Relaxed structures from a DFT study of these cases:
- a regular C-C bond with added F near the interface of SiO2 on the polar faces of 4H-SiC (model 4)
- a regular C-C bond near the interface of SiO2 on the polar faces of 4H-SiC (model 4)

They can include metastable forms and reference structures, such as a clean host or a free molecule. Learned potentials proposed many of the starting structures, and made any amorphous part.

A periodic cell (C92FH8O62Si118, net moment 1 μB), relaxed in r2SCAN:
281
Lattice="11.0972 0 0 -0.4268 11.089 0 -0.2095 -0.4619 25.8273" pbc="T T T"
C 10.222 9.209 0.527
C 8.887 4.121 0.604
C 1.657 0.383 0.673
C 9.742 1.114 0.672
C 6.71 1.912 0.655
C 0.769 3.326 0.671
C -0.036 6.286 0.724
C 7.174 9.96 0.657
C 4.184 10.659 0.726
C 3.778 2.567 0.803
C 5.92 4.713 0.781
C 2.952 5.538 0.753
C 8.051 7.039 0.757
C 5.074 7.734 0.817
C 2.187 8.557 0.757
Si 6.319 0.15 1.237
Si 8.449 2.366 1.246
Si 8.92 10.443 1.211
Si 0.362 1.599 1.293
Si 2.492 3.816 1.317
Si 10.602 4.576 1.29
Si 7.624 5.311 1.325
Si 1.683 6.785 1.291
Si 9.775 7.518 1.287
Si 0.808 9.745 1.292
Si 3.353 0.837 1.357
Si 4.647 6.004 1.35
Si 6.774 8.237 1.367
Si 5.452 3.054 1.496
Si 3.845 8.969 1.507
C 8.459 2.342 3.144
C 8.91 10.432 3.115
C 6.354 0.127 3.184
C 0.384 1.581 3.17
C 2.509 3.815 3.21
C 10.615 4.58 3.174
C 7.615 5.307 3.206
C 1.667 6.79 3.21
C 9.769 7.521 3.201
C 0.8 9.723 3.202
C 3.361 0.844 3.253
C 5.484 3.058 3.335
C 4.657 6.017 3.256
C 6.777 8.254 3.254
C 3.814 8.986 3.343
Si 9.751 1.08 3.729
Si 1.645 0.362 3.845
Si 0.787 3.324 3.793
Si 8.906 4.068 3.784
Si -0.049 6.289 3.827
Si 10.184 9.237 3.828
Si 7.21 9.983 3.827
Si 6.791 1.833 3.863
Si 3.764 2.575 3.893
Si 5.933 4.799 3.892
Si 2.934 5.537 3.85
Si 8.065 7.02 3.853
Si 5.089 7.741 3.907
Si 2.079 8.498 3.875
Si 4.235 10.727 3.887
C 9.737 1.01 5.589
Si 10.182 2.818 5.694
C 0.849 3.337 5.687
C 8.864 4.11 5.663
C 2.933 5.544 5.749
C -0.055 6.277 5.739
C 10.187 9.236 5.737
C 7.202 9.982 5.741
C 1.643 0.37 5.752
C 6.8 1.84 5.773
C 3.784 2.577 5.779
C 5.931 4.799 5.779
C 8.06 7.021 5.755
C 5.078 7.754 5.786
C 2.074 8.504 5.764
C 4.228 10.727 5.776
Si 8.083 0.604 6.382
Si 5.085 1.357 6.408
Si 2.067 2.104 6.385
Si 7.227 3.574 6.396
Si 4.216 4.309 6.383
Si 1.224 5.038 6.366
Si 9.332 5.772 6.371
Si 6.355 6.522 6.403
Si 3.361 7.267 6.387
Si 0.364 8.005 6.38
Si 8.48 8.749 6.375
Si 5.505 9.488 6.4
Si 2.508 10.235 6.39
Si 10.592 10.973 6.36
F 9.964 2.541 7.378
C 11.023 -0.091 8.294
C 8.085 0.621 8.323
C 5.086 1.354 8.315
C 2.066 2.113 8.292
C 7.237 3.569 8.322
C 4.226 4.305 8.276
C 1.222 5.041 8.273
C 9.333 5.768 8.291
C 6.341 6.525 8.298
C 3.36 7.269 8.284
C 0.363 8.011 8.288
C 8.477 8.747 8.285
C 5.505 9.493 8.312
C 2.509 10.239 8.291
C 10.191 2.831 8.848
Si 1.651 0.388 8.908
Si 3.797 2.587 8.907
Si 5.924 4.797 8.921
Si 2.944 5.533 8.89
Si -0.056 6.271 8.902
Si 8.043 7.019 8.905
Si 5.064 7.766 8.926
Si 2.082 8.506 8.902
Si 10.178 9.254 8.908
Si 7.214 9.98 8.949
Si 4.218 10.717 8.945
Si 6.795 1.846 8.956
Si 0.872 3.363 9.031
Si 9.739 1.014 9.134
Si 8.868 4.127 9.086
C 1.659 0.398 10.788
C 3.795 2.58 10.788
C 5.912 4.789 10.816
C 2.939 5.515 10.765
C -0.052 6.268 10.784
C 8.036 7.015 10.786
C 5.056 7.766 10.827
C 2.081 8.5 10.786
C 10.183 9.255 10.802
C 6.788 1.847 10.866
C 0.811 3.35 10.911
C 7.212 9.979 10.866
C 4.215 10.71 10.86
C 9.74 1.05 10.993
C 8.904 4.089 10.961
Si 4.625 6.031 11.415
Si 1.668 6.754 11.374
Si 9.761 7.511 11.361
Si 0.81 9.757 11.386
Si 6.354 0.12 11.505
Si 3.369 0.883 11.455
Si 0.377 1.6 11.486
Si 5.474 3.063 11.469
Si 2.546 3.795 11.471
Si 7.592 5.309 11.486
Si 6.772 8.254 11.454
Si 3.761 8.979 11.496
Si 8.475 2.343 11.569
Si 10.631 4.599 11.568
Si 8.908 10.413 11.603
C 1.699 6.698 13.217
C 9.753 7.508 13.183
C 0.848 9.805 13.233
C 0.361 1.613 13.335
C 4.603 6.033 13.288
C 6.779 8.247 13.349
C 6.353 0.122 13.407
C 3.406 1.032 13.377
C 5.319 3.016 13.392
C 2.65 3.673 13.365
C 7.558 5.288 13.361
C 8.465 2.359 13.479
C 3.739 8.979 13.475
C 10.656 4.612 13.565
C 8.921 10.4 13.616
C 3.789 2.577 13.822
Si 1.679 0.419 13.915
Si 5.807 4.779 13.94
Si 2.938 5.473 13.905
Si 8.098 7.024 13.868
Si 6.728 1.859 14.047
Si 0.875 3.29 14.019
Si 0.01 6.483 13.979
Si 5.088 7.71 13.955
Si 1.909 8.428 13.954
Si 10.357 9.1 13.989
Si 4.191 10.758 13.995
Si 9.785 1.105 14.063
Si 8.858 4.118 14.078
Si 7.132 9.934 14.106
H 3.779 2.58 14.915
C 0.396 8.013 15.188
O 2.801 5.465 15.533
O 8.428 6.992 15.481
O 1.513 0.443 15.564
O 5.615 4.893 15.568
O 5.351 7.498 15.572
O 4.234 10.682 15.638
O 10.068 1.215 15.694
O 6.902 1.909 15.674
O 0.906 3.025 15.662
O 8.577 4.351 15.697
O 6.742 9.853 15.727
Si 0.488 1.541 16.224
H 0.407 8.07 16.269
Si 8.428 5.752 16.534
Si 5.577 6.207 16.543
Si 5.423 10.207 16.642
Si 2.868 5.507 17.144
Si 6.692 1.839 17.27
O 7.011 6.027 17.33
O 9.752 5.737 17.442
O 1.411 6.107 17.546
O 4.273 6.278 17.509
O 6.229 0.344 17.613
O 5.476 2.843 17.596
O 0.592 1.467 17.81
O 4.83 9.18 17.767
O 3.16 4.111 17.908
O 7.993 2.035 18.227
Si -0.05 6.212 18.259
O -0.379 7.77 18.584
Si 4.427 3.428 18.669
O 10.474 10.386 19.149
Si 0.225 0.874 19.262
Si 4.565 9.614 19.321
O 3.928 -0.263 19.472
O 3.699 2.288 19.505
O 0.031 5.236 19.567
Si -0.032 8.959 19.623
O 5.362 4.316 19.676
O 1.573 9.012 19.742
O 10.099 1.784 19.829
Si 8.48 1.978 19.789
O 5.961 9.971 19.991
O 1.563 0.913 20.171
Si 3.183 0.96 20.213
O 2.236 6.473 20.219
O 4.017 8.363 20.198
O 7.904 3.389 20.39
Si 2.513 8.024 20.616
O 7.926 0.765 20.725
Si 6.417 3.891 20.848
Si 1.083 5.451 20.759
O 8.266 9.292 20.934
O 10.581 8.488 21.097
Si 7.058 10.341 21.076
O 1.828 4.155 21.387
O 5.787 2.59 21.567
O 8.562 6.754 21.698
O 3.636 1.069 21.773
Si 9.15 8.26 21.793
O 6.522 5.142 21.863
O 0.397 6.167 22.038
O 2.133 8.217 22.193
Si 4.567 2.155 22.512
O 6.536 10.066 22.587
Si 7.483 6.103 22.727
O 3.793 3.509 22.949
Si 2.456 4.376 22.887
Si 1.395 7.023 23.024
O 2.629 5.958 23.283
O 6.63 7.372 23.357
O 9.182 8.551 23.4
Si 6.234 8.936 23.715
O 5.206 1.528 23.867
O 8.244 5.171 23.855
O 4.629 9.012 23.928
O 7.645 2.551 24.016
O -0.023 10.064 24.043
O 2.977 -0.36 24.113
O 1.019 1.433 24.075
O 10.121 3.234 24.053
O 1.464 3.941 24.058
O 0.338 7.472 24.162
Si 8.656 3.725 24.543
Si 10.38 8.682 24.497
Si 1.482 -0.001 24.647
Si 0.478 2.842 24.656
Si 6.268 2.274 24.837
Si 3.467 9.617 24.862
O 7.022 9.463 25.029
O 5.724 3.83 25.19
O 2.455 8.322 25.193
H 9.539 0.659 25.399
H 3.642 2.102 25.538
H 2.784 5.107 25.49
H -0.239 5.832 25.457
H 7.808 6.603 25.493
H 4.802 7.279 25.552

A periodic cell (C92FH8O62Si118, net moment 1 μB), relaxed in r2SCAN:
281
Lattice="11.0972 0 0 -0.4268 11.089 0 -0.2095 -0.4619 25.8273" pbc="T T T"
C 10.216 9.205 0.526
C 8.88 4.121 0.603
C 1.648 0.384 0.681
C 9.736 1.112 0.672
C 6.703 1.913 0.658
C 0.762 3.325 0.673
C -0.044 6.281 0.732
C 8.043 7.043 0.746
C 7.166 9.959 0.651
C 4.177 10.66 0.725
C 3.766 2.57 0.815
C 5.908 4.713 0.772
C 2.939 5.531 0.763
C 5.063 7.732 0.812
C 2.179 8.556 0.755
Si 6.312 0.149 1.237
Si 8.444 2.365 1.245
Si 8.912 10.438 1.202
Si 0.354 1.601 1.296
Si 2.476 3.813 1.333
Si 10.596 4.57 1.292
Si 7.609 5.317 1.304
Si 4.636 6.003 1.348
Si 1.675 6.786 1.294
Si 9.766 7.516 1.285
Si 0.801 9.743 1.293
Si 3.347 0.837 1.36
Si 6.764 8.237 1.36
Si 5.445 3.055 1.497
Si 3.838 8.969 1.505
C 8.901 10.419 3.107
C 6.35 0.128 3.181
C 0.37 1.591 3.181
C 8.47 2.346 3.15
C 2.489 3.81 3.241
C 10.606 4.561 3.183
C 7.59 5.32 3.182
C 1.659 6.79 3.211
C 9.761 7.514 3.198
C 6.766 8.254 3.246
C 0.792 9.723 3.201
C 3.356 0.844 3.253
C 5.476 3.06 3.334
C 4.642 6.016 3.253
C 3.807 8.987 3.34
Si 9.747 1.048 3.712
Si 8.871 4.102 3.744
Si 0.781 3.32 3.813
Si -0.054 6.287 3.831
Si 10.18 9.229 3.828
Si 7.199 9.978 3.826
Si 1.644 0.36 3.85
Si 6.787 1.834 3.868
Si 3.761 2.57 3.904
Si 5.917 4.802 3.891
Si 2.925 5.542 3.861
Si 8.053 7.025 3.85
Si 5.08 7.74 3.908
Si 2.074 8.498 3.878
Si 4.232 10.726 3.889
C 9.767 1.006 5.555
C 8.872 4.139 5.582
C 1.652 0.364 5.747
C 0.758 3.308 5.748
C -0.053 6.282 5.734
C 8.052 7.02 5.748
C 10.184 9.232 5.731
C 7.201 9.975 5.734
C 6.797 1.842 5.766
C 3.77 2.579 5.781
C 5.921 4.804 5.772
C 2.919 5.534 5.752
C 5.071 7.751 5.783
C 2.073 8.503 5.763
C 4.23 10.727 5.774
Si 10.093 2.794 5.961
Si 8.079 0.595 6.386
Si 5.083 1.356 6.412
Si 2.06 2.087 6.404
Si 7.22 3.585 6.393
Si 4.212 4.309 6.393
Si 1.207 5.043 6.386
Si 9.336 5.781 6.356
Si 6.348 6.523 6.408
Si 3.355 7.263 6.394
Si 0.365 8.007 6.384
Si 8.476 8.745 6.38
Si 5.505 9.485 6.405
Si 2.515 10.23 6.393
Si 10.61 10.964 6.352
F 9.132 2.499 7.235
C -0.063 -0.097 8.273
C 8.078 0.583 8.33
C 5.093 1.352 8.312
C 2.093 2.111 8.295
C 7.219 3.592 8.331
C 4.227 4.308 8.279
C 1.238 5.049 8.276
C 9.339 5.758 8.274
C 6.342 6.527 8.298
C 3.365 7.269 8.285
C 0.367 8.01 8.285
C 8.48 8.739 8.282
C 5.505 9.488 8.311
C 2.515 10.237 8.288
Si 1.658 0.389 8.904
Si 3.811 2.587 8.912
C 10.268 2.84 8.909
Si 5.924 4.801 8.934
Si 2.95 5.536 8.896
Si -0.053 6.267 8.898
Si 8.051 7.006 8.902
Si 5.068 7.766 8.929
Si 2.086 8.505 8.903
Si 10.181 9.256 8.903
Si 4.224 10.716 8.946
Si 6.804 1.846 8.95
Si 0.883 3.36 9.017
Si 7.215 9.969 8.959
Si 9.765 1.064 9.074
Si 8.916 4.087 9.069
C 1.667 0.4 10.781
C 3.809 2.583 10.79
C 5.916 4.796 10.824
C 2.951 5.52 10.768
C -0.046 6.268 10.778
C 8.043 7.014 10.781
C 5.064 7.769 10.828
C 2.088 8.501 10.784
C 10.19 9.256 10.793
C 6.799 1.848 10.86
C 0.845 3.359 10.921
C 7.217 9.975 10.868
C 4.223 10.711 10.857
C 9.753 1.054 10.964
C 8.909 4.097 10.959
Si 4.633 6.035 11.42
Si 1.674 6.754 11.371
Si 9.768 7.512 11.354
Si 0.816 9.76 11.38
Si 6.365 0.122 11.501
Si 3.377 0.886 11.452
Si 0.384 1.61 11.472
Si 5.487 3.064 11.469
Si 2.564 3.8 11.477
Si 7.602 5.308 11.483
Si 6.781 8.253 11.454
Si 3.769 8.981 11.495
Si 8.493 2.346 11.554
Si 10.643 4.594 11.559
Si 8.918 10.423 11.585
C 1.707 6.699 13.214
C 9.761 7.509 13.177
C 0.857 9.807 13.226
C 0.37 1.615 13.327
C 4.612 6.037 13.292
C 6.787 8.247 13.349
C 6.362 0.124 13.404
C 3.415 1.034 13.375
C 5.332 3.017 13.392
C 2.667 3.676 13.372
C 7.566 5.291 13.361
C 8.476 2.359 13.47
C 3.747 8.981 13.474
C 10.666 4.614 13.562
C 8.93 10.404 13.605
C 3.802 2.578 13.824
Si 1.686 0.422 13.908
Si 5.817 4.781 13.939
Si 2.947 5.476 13.906
Si 8.107 7.025 13.865
Si 1.915 8.43 13.95
Si 6.741 1.86 14.04
Si 0.885 3.291 14.013
Si 0.018 6.483 13.973
Si 5.097 7.712 13.956
Si 10.364 9.103 13.979
Si 4.2 10.76 13.991
Si 9.795 1.107 14.053
Si 8.868 4.119 14.071
Si 7.143 9.936 14.099
H 3.795 2.575 14.917
C 0.402 8.017 15.182
O 2.807 5.475 15.535
O 8.439 6.993 15.479
O 1.52 0.443 15.558
O 5.622 4.894 15.568
O 5.359 7.502 15.575
O 4.244 10.683 15.635
O 10.075 1.214 15.686
O 6.913 1.909 15.67
O 0.914 3.024 15.658
O 8.587 4.35 15.693
O 6.753 9.854 15.722
Si 0.494 1.54 16.215
H 0.41 8.075 16.263
Si 8.437 5.751 16.527
Si 5.586 6.208 16.542
Si 5.434 10.207 16.636
Si 2.878 5.512 17.144
Si 6.698 1.839 17.263
O 7.022 6.027 17.327
O 9.761 5.737 17.438
O 4.285 6.277 17.513
O 6.239 0.343 17.61
O 5.48 2.839 17.592
O 1.422 6.113 17.552
O 0.595 1.464 17.803
O 4.838 9.18 17.763
O 3.165 4.113 17.908
O 7.995 2.038 18.227
Si -0.043 6.214 18.255
O -0.377 7.77 18.586
Si 4.432 3.427 18.663
O 10.474 10.387 19.152
Si 0.227 0.876 19.255
Si 4.564 9.616 19.314
O 3.923 -0.264 19.46
O 3.705 2.29 19.506
O 0.034 5.238 19.565
Si -0.032 8.959 19.624
O 5.368 4.311 19.674
O 1.572 9.012 19.749
O 10.104 1.787 19.826
Si 8.484 1.979 19.787
O 5.955 9.982 19.992
O 1.565 0.917 20.168
Si 3.184 0.959 20.205
O 2.243 6.472 20.227
O 4.018 8.368 20.198
O 7.909 3.387 20.395
Si 2.516 8.026 20.619
O 7.936 0.764 20.726
Si 6.419 3.887 20.847
Si 1.085 5.452 20.757
O 8.257 9.283 20.932
O 10.578 8.488 21.099
Si 7.057 10.343 21.072
O 1.825 4.154 21.388
O 5.79 2.587 21.57
O 8.561 6.749 21.699
O 3.639 1.061 21.767
Si 9.147 8.256 21.79
O 6.518 5.138 21.863
O 0.397 6.165 22.038
O 2.135 8.215 22.198
Si 4.566 2.149 22.508
O 6.533 10.069 22.585
Si 7.478 6.102 22.724
O 3.79 3.502 22.946
Si 2.455 4.372 22.886
Si 1.395 7.02 23.023
O 2.627 5.953 23.288
O 6.625 7.372 23.353
O 9.179 8.547 23.399
Si 6.229 8.938 23.709
O 5.201 1.521 23.867
O 8.236 5.171 23.858
O 4.623 9.014 23.927
O 7.64 2.549 24.02
O -0.026 10.058 24.048
O 2.969 -0.356 24.119
O 1.005 1.429 24.078
O 10.117 3.238 24.055
O 1.466 3.934 24.061
O 0.335 7.464 24.165
Si 8.651 3.726 24.54
Si 10.377 8.674 24.495
Si 1.474 -0.003 24.651
Si 0.473 2.841 24.655
Si 6.26 2.271 24.836
Si 3.462 9.617 24.861
O 7.016 9.464 25.025
O 5.705 3.825 25.184
O 2.449 8.323 25.193
H 9.539 0.659 25.399
H 3.621 2.12 25.548
H 2.764 5.082 25.5
H -0.247 5.819 25.465
H 7.805 6.618 25.483
H 4.789 7.276 25.547

A periodic cell (C92FH8O62Si118, charge +1), relaxed in r2SCAN:
281
Lattice="11.0972 0 0 -0.4268 11.089 0 -0.2095 -0.4619 25.8273" pbc="T T T"
C 10.22 9.207 0.524
C 8.885 4.123 0.6
C 7.171 9.961 0.648
C 1.652 0.386 0.676
C 9.741 1.114 0.668
C 6.71 1.914 0.656
C 0.768 3.327 0.668
C 2.95 5.541 0.749
C -0.038 6.284 0.731
C 4.182 10.662 0.724
C 3.777 2.568 0.8
C 5.917 4.715 0.774
C 8.049 7.043 0.751
C 5.071 7.737 0.812
C 2.184 8.559 0.754
Si 6.316 0.151 1.229
Si 8.449 2.368 1.234
Si 8.918 10.44 1.195
Si 0.359 1.602 1.283
Si 2.493 3.819 1.3
Si 10.599 4.572 1.281
Si 7.62 5.316 1.306
Si 4.645 6.008 1.341
Si 1.682 6.789 1.285
Si 9.772 7.519 1.28
Si 0.805 9.745 1.286
Si 3.352 0.838 1.35
Si 6.771 8.24 1.358
Si 5.452 3.055 1.488
Si 3.843 8.972 1.501
C 8.472 2.347 3.147
C 8.906 10.424 3.109
C 6.353 0.129 3.18
C 3.358 0.846 3.249
C 0.372 1.594 3.175
C 2.518 3.82 3.206
C 10.609 4.562 3.18
C 7.603 5.318 3.194
C 1.665 6.791 3.207
C 9.767 7.518 3.198
C 6.775 8.256 3.249
C 0.797 9.725 3.199
C 5.485 3.06 3.33
C 4.655 6.02 3.25
C 3.812 8.988 3.339
Si 9.742 1.052 3.7
Si 8.875 4.095 3.744
Si 1.646 0.361 3.841
Si 0.82 3.333 3.759
Si 2.937 5.546 3.846
Si -0.049 6.291 3.823
Si 8.061 7.028 3.849
Si 10.186 9.233 3.824
Si 7.203 9.982 3.822
Si 6.789 1.833 3.859
Si 3.77 2.572 3.889
Si 5.925 4.802 3.887
Si 5.087 7.744 3.903
Si 2.079 8.5 3.871
Si 4.233 10.728 3.883
C 9.747 1.049 5.567
C 8.886 4.091 5.622
C 1.645 0.369 5.746
C 0.814 3.328 5.671
C 2.932 5.539 5.744
C -0.055 6.283 5.733
C 10.183 9.245 5.733
C 7.209 9.984 5.738
C 6.795 1.84 5.767
C 3.778 2.58 5.774
Si 10.18 2.82 5.825
C 5.937 4.799 5.774
C 8.06 7.014 5.751
C 5.078 7.755 5.782
C 2.073 8.504 5.76
C 4.228 10.728 5.772
Si 11.028 -0.113 6.356
Si 8.075 0.609 6.38
Si 5.079 1.355 6.41
Si 2.068 2.092 6.381
Si 7.224 3.568 6.389
Si 4.219 4.309 6.386
Si 1.22 5.051 6.362
Si 9.34 5.775 6.364
Si 6.352 6.525 6.405
Si 3.36 7.268 6.389
Si 0.365 8.013 6.382
Si 8.48 8.746 6.379
Si 5.505 9.49 6.403
Si 2.511 10.232 6.39
F 9.86 2.588 7.417
C 11.02 -0.088 8.287
C 8.089 0.62 8.32
C 5.086 1.354 8.312
C 2.066 2.115 8.283
C 7.245 3.571 8.318
C 4.227 4.305 8.273
C 1.221 5.038 8.264
C 9.332 5.758 8.284
C 6.34 6.525 8.296
C 3.358 7.269 8.281
C 0.361 8.011 8.285
C 8.476 8.744 8.283
C 5.504 9.494 8.31
C 2.508 10.239 8.287
Si 1.651 0.387 8.909
Si 3.799 2.588 8.91
C 10.192 2.829 8.893
Si 5.925 4.798 8.925
Si 2.946 5.534 8.892
Si -0.057 6.271 8.902
Si 8.04 7.016 8.908
Si 5.063 7.766 8.93
Si 2.081 8.505 8.905
Si 10.176 9.251 8.911
Si 4.217 10.716 8.949
Si 6.795 1.846 8.959
Si 0.88 3.364 9.033
Si 7.212 9.976 8.954
Si 8.861 4.134 9.117
Si 9.738 1.001 9.152
C 1.655 0.398 10.784
C 3.791 2.579 10.786
C 5.91 4.789 10.815
C 2.935 5.513 10.762
C -0.056 6.265 10.78
C 8.033 7.013 10.784
C 5.053 7.765 10.826
C 2.078 8.499 10.784
C 10.18 9.254 10.8
C 6.787 1.847 10.863
C 0.802 3.347 10.909
C 7.21 9.978 10.866
C 4.212 10.709 10.857
C 9.736 1.045 11.001
C 8.897 4.092 10.978
Si 4.621 6.03 11.417
Si 1.665 6.753 11.375
Si 9.758 7.51 11.363
Si 0.807 9.755 11.388
Si 6.351 0.118 11.507
Si 3.366 0.882 11.457
Si 0.375 1.597 11.493
Si 5.471 3.062 11.472
Si 2.542 3.794 11.473
Si 7.584 5.312 11.498
Si 6.768 8.253 11.457
Si 3.759 8.978 11.499
Si 8.47 2.341 11.58
Si 10.628 4.601 11.579
Si 8.904 10.408 11.613
C 1.695 6.697 13.215
C 9.749 7.506 13.183
C 0.845 9.805 13.232
C 0.357 1.613 13.336
C 4.598 6.032 13.287
C 6.775 8.246 13.349
C 6.35 0.121 13.406
C 3.403 1.031 13.376
C 5.315 3.014 13.392
C 2.645 3.672 13.363
C 7.551 5.289 13.367
C 8.461 2.357 13.483
C 3.736 8.978 13.473
C 10.653 4.612 13.568
C 8.918 10.398 13.617
C 3.785 2.575 13.819
Si 1.676 0.418 13.919
Si 5.801 4.778 13.945
Si 2.933 5.471 13.908
Si 8.094 7.024 13.875
Si 0.872 3.288 14.025
Si 0.008 6.483 13.982
Si 5.084 7.708 13.958
Si 1.906 8.427 13.955
Si 10.355 9.098 13.991
Si 4.188 10.756 13.997
Si 9.782 1.103 14.07
Si 6.723 1.857 14.052
Si 8.852 4.118 14.085
Si 7.126 9.933 14.11
H 3.774 2.579 14.913
C 0.395 8.013 15.188
O 2.793 5.461 15.533
O 8.428 6.991 15.484
O 1.51 0.441 15.565
O 5.606 4.891 15.57
O 5.348 7.495 15.571
O 4.23 10.681 15.637
O 10.067 1.213 15.696
O 6.897 1.906 15.675
O 0.904 3.021 15.663
O 8.571 4.351 15.7
O 6.735 9.852 15.726
Si 0.487 1.538 16.231
H 0.406 8.069 16.269
Si 8.423 5.752 16.54
Si 5.569 6.206 16.548
Si 5.418 10.206 16.646
Si 2.861 5.503 17.147
Si 6.688 1.839 17.273
O 7.005 6.027 17.33
O 9.747 5.734 17.445
O 1.404 6.102 17.546
O 4.264 6.278 17.509
O 6.223 0.344 17.614
O 5.475 2.845 17.595
O 0.592 1.464 17.814
O 4.824 9.176 17.766
O 3.155 4.107 17.908
O 7.992 2.034 18.224
Si -0.055 6.209 18.263
O -0.383 7.767 18.584
Si 4.423 3.424 18.67
O 10.472 10.384 19.152
Si 0.223 0.871 19.267
Si 4.562 9.607 19.323
O 3.926 -0.27 19.477
O 3.7 2.282 19.505
O 0.024 5.231 19.57
Si -0.032 8.956 19.622
O 5.356 4.313 19.678
O 1.572 9.007 19.741
O 10.098 1.783 19.831
Si 8.479 1.978 19.787
O 5.962 9.963 19.988
O 1.562 0.91 20.176
Si 3.181 0.954 20.213
O 2.232 6.467 20.224
O 4.016 8.355 20.201
O 7.903 3.389 20.388
Si 2.511 8.02 20.616
O 7.923 0.766 20.721
Si 6.415 3.888 20.845
Si 1.078 5.445 20.759
O 8.267 9.292 20.934
O 10.583 8.481 21.097
Si 7.058 10.341 21.068
O 1.826 4.15 21.39
O 5.792 2.585 21.57
O 8.557 6.751 21.693
O 3.634 1.065 21.775
Si 9.15 8.256 21.786
O 6.517 5.137 21.866
O 0.393 6.157 22.044
O 2.13 8.213 22.195
Si 4.567 2.151 22.507
O 6.535 10.068 22.582
Si 7.477 6.104 22.72
Si 2.462 4.374 22.884
O 3.798 3.507 22.95
Si 1.394 7.016 23.02
O 2.63 5.955 23.288
O 6.628 7.371 23.359
O 9.182 8.541 23.398
Si 6.235 8.938 23.705
O 5.204 1.524 23.869
O 8.237 5.176 23.858
O 4.63 9.013 23.93
O 7.649 2.549 24.018
O -0.023 10.057 24.046
O 2.974 -0.354 24.118
O 1.003 1.428 24.075
O 10.123 3.246 24.052
O 1.478 3.934 24.065
O 0.343 7.463 24.17
Si 8.655 3.731 24.53
Si 10.381 8.671 24.487
Si 1.477 -0.003 24.642
Si 0.478 2.844 24.646
Si 6.267 2.273 24.829
Si 3.467 9.619 24.855
O 7.023 9.467 25.024
O 5.72 3.829 25.187
O 2.456 8.325 25.195
H 9.54 0.659 25.394
H 3.644 2.103 25.534
H 2.78 5.113 25.486
H -0.242 5.823 25.463
H 7.807 6.611 25.487
H 4.8 7.283 25.547
